Relaxed structures: P21/c Co2Al9(001) on I-42m Cu2CdSnTe4(001)

1 cell of Co2Al9(001) on 1 of Cu2CdSnTe4(001), with [010] along [100]; the film is strained by +1.4% and +0.0% in the plane and −0.1% along its normal. The learned potential PET-MAD placed the film on the substrate, for up to three pairs of terminations. DFT then relaxed up to 6 Å on each side of the interface, with the rest of the substrate held and the rest of the film rigid, and the same atoms of each slab alone.

The interface (27 Al, 4 Cd, 6 Co, 8 Cu, 4 Sn and 16 Te atoms), relaxed in r2SCAN+rVV10:
65
Lattice="6.2137 0 0 0 6.2137 0 0 0 50.4" pbc="T T F"
Cu 3.115 0.028 7.698
Te 4.884 1.679 7.691
Te 1.371 4.562 7.692
Cd 3.104 3.095 9.4
Sn 6.209 6.207 9.472
Te 1.55 1.54 11.208
Te 4.655 4.668 11.207
Cu 3.107 0 12.535
Cu 0 3.107 12.535
Te 4.648 1.566 13.869
Te 1.566 4.648 13.869
Cd 0 0 15.623
Sn 3.107 3.107 15.623
Te 1.566 1.566 17.376
Te 4.648 4.648 17.376
Cu 3.107 0 18.71
Cu 0 3.107 18.71
Te 4.673 1.541 20.044
Te 1.541 4.673 20.044
Sn 0 0 21.798
Cd 3.107 3.107 21.798
Te 1.541 1.541 23.551
Te 4.673 4.673 23.551
Cu 3.107 0 24.885
Cu 0 3.107 24.885
Te 4.678 1.599 26.187
Te 1.612 4.528 26.248
Cd 6.077 5.977 27.848
Sn 2.847 2.63 28.102
Te 3.675 5.374 29.244
Te 0.039 2.003 30.235
Cu 3.893 3.057 30.506
Co 3.224 5.179 31.63
Al 1.894 3.279 31.916
Al 1.139 6.161 32.009
Al 4.06 1.112 32.159
Al 5.187 4.17 32.373
Co 0.049 2.028 32.886
Al 3.192 5.118 33.984
Al 1.978 1.395 34.226
Al 5.812 0.044 34.258
Al 0.754 3.758 34.339
Al 4.571 2.442 34.623
Co 1.488 5.583 35.677
Al 3.645 0.344 36.227
Al 2.589 3.458 36.194
Al 0.534 1.516 36.484
Al 5.641 4.591 36.526
Co 4.609 2.445 37.089
Al 1.471 5.529 38.127
Al 2.651 1.791 38.424
Al 5.082 0.446 38.47
Al 3.869 4.225 38.463
Al 0.077 2.936 38.88
Co 3.156 6.017 39.828
Al 1.01 0.755 40.465
Al 2.094 3.91 40.454
Al 4.101 1.92 40.637
Al 5.251 5.046 40.658
Co 0.019 2.888 41.407
Al 3.129 5.975 42.247
Al 1.999 2.259 42.622
Al 5.657 0.918 42.687
Al 0.721 4.813 42.714
Al 4.331 3.528 42.771

The strained slab of P21/c Co2Al9(001) alone (27 Al and 6 Co atoms), relaxed in r2SCAN+rVV10:
33
Lattice="6.2137 0 0 0 6.2137 0 0 0 25.6" pbc="T T F"
Co 3.127 5.179 7.215
Al 1.418 0.457 7.325
Al 1.611 3.493 7.34
Al 4.572 0.693 7.565
Al 4.778 3.657 7.604
Co 0.083 2.055 8.411
Al 3.204 5.129 9.497
Al 2.006 1.42 9.832
Al 5.854 0.115 9.924
Al 0.723 3.748 9.937
Al 4.556 2.459 10.186
Co 1.496 5.598 11.241
Al 3.658 0.36 11.784
Al 2.615 3.501 11.759
Al 0.57 1.544 12.103
Al 5.641 4.621 12.105
Co 4.623 2.475 12.667
Al 1.486 5.558 13.704
Al 5.097 0.476 14.047
Al 2.666 1.821 14.002
Al 3.883 4.255 14.04
Al 0.092 2.966 14.457
Co 3.171 6.047 15.405
Al 1.025 0.785 16.042
Al 2.109 3.94 16.032
Al 4.115 1.95 16.215
Al 5.266 5.076 16.235
Co 0.034 2.917 16.985
Al 3.144 6.005 17.824
Al 2.014 2.289 18.2
Al 5.671 0.947 18.265
Al 4.346 3.557 18.348
Al 0.736 4.843 18.291

The interface (27 Al, 4 Cd, 6 Co, 8 Cu, 4 Sn and 16 Te atoms), relaxed in r2SCAN+rVV10:
65
Lattice="6.2137 0 0 0 6.2137 0 0 0 50.4" pbc="T T F"
Cu 3.115 0.028 7.279
Te 4.884 1.679 7.273
Te 1.371 4.562 7.273
Cd 3.104 3.095 8.981
Sn 6.209 6.207 9.053
Te 1.55 1.54 10.79
Te 4.655 4.668 10.789
Cu 3.107 0 12.117
Cu 0 3.107 12.117
Te 4.648 1.566 13.45
Te 1.566 4.648 13.45
Cd 0 0 15.204
Sn 3.107 3.107 15.204
Te 1.566 1.566 16.958
Te 4.648 4.648 16.958
Cu 3.107 0 18.292
Cu 0 3.107 18.292
Te 4.673 1.541 19.626
Te 1.541 4.673 19.626
Sn 0 0 21.379
Cd 3.107 3.107 21.379
Te 1.541 1.541 23.133
Te 4.673 4.673 23.133
Cu 3.107 0 24.467
Cu 0 3.107 24.467
Te 4.657 1.573 25.829
Te 1.589 4.614 25.8
Sn 2.582 2.566 27.532
Cd 5.973 5.9 27.465
Te 4.061 4.521 29.129
Te 0.77 1.112 29.842
Cu 5.053 2.702 30.698
Al 4.02 4.492 31.946
Al 2.909 2.031 32.021
Al 1.463 5.697 32.035
Al 5.336 0.79 32.2
Al 0.31 3.304 32.612
Co 3.403 0.077 33.405
Al 1.278 1.138 34.099
Al 2.463 4.11 34.122
Al 5.474 5.276 34.326
Al 4.39 2.202 34.395
Co 0.334 3.203 34.998
Al 3.457 0.027 35.946
Al 6.078 1.173 36.378
Al 2.245 2.517 36.361
Al 1.051 4.966 36.35
Al 4.87 3.665 36.715
Co 1.784 0.498 37.753
Al 3.946 1.436 38.286
Al 2.849 4.579 38.288
Al 0.846 2.615 38.607
Al 5.974 5.692 38.646
Co 4.895 3.562 39.159
Al 1.744 0.489 40.186
Al 5.41 1.502 40.54
Al 3.028 2.864 40.475
Al 4.101 5.355 40.527
Al 0.383 4.041 40.88
Co 3.471 0.899 41.97
Al 1.656 2.229 42.734
Al 1.98 5.458 42.734
Al 4.737 2.606 42.966
Al 5.086 5.769 43.033
Co 0.287 4.01 43.16

The strained slab of P21/c Co2Al9(001) alone (27 Al and 6 Co atoms), relaxed in r2SCAN+rVV10:
33
Lattice="6.2137 0 0 0 6.2137 0 0 0 25.6" pbc="T T F"
Al 1.483 5.644 7.218
Al 2.831 2.094 7.308
Al 4.101 4.36 7.279
Al 5.43 0.715 7.357
Al 0.313 3.196 7.752
Co 3.421 0.092 8.534
Al 1.282 1.042 9.357
Al 2.448 4.157 9.36
Al 4.41 2.203 9.526
Al 5.499 5.286 9.527
Co 0.339 3.171 10.175
Al 3.462 0.039 11.116
Al 2.253 2.518 11.542
Al 6.055 1.174 11.588
Al 1.046 4.947 11.56
Al 4.86 3.659 11.876
Co 1.787 0.514 12.933
Al 3.949 1.452 13.467
Al 2.852 4.595 13.469
Al 0.849 2.632 13.787
Al 5.977 5.708 13.827
Co 4.898 3.579 14.34
Al 1.747 0.505 15.367
Al 5.413 1.518 15.721
Al 3.031 2.88 15.656
Al 4.104 5.371 15.707
Al 0.386 4.057 16.061
Co 3.474 0.915 17.151
Al 1.659 2.245 17.915
Al 1.983 5.475 17.914
Al 4.74 2.623 18.146
Al 5.089 5.785 18.214
Co 0.289 4.026 18.341
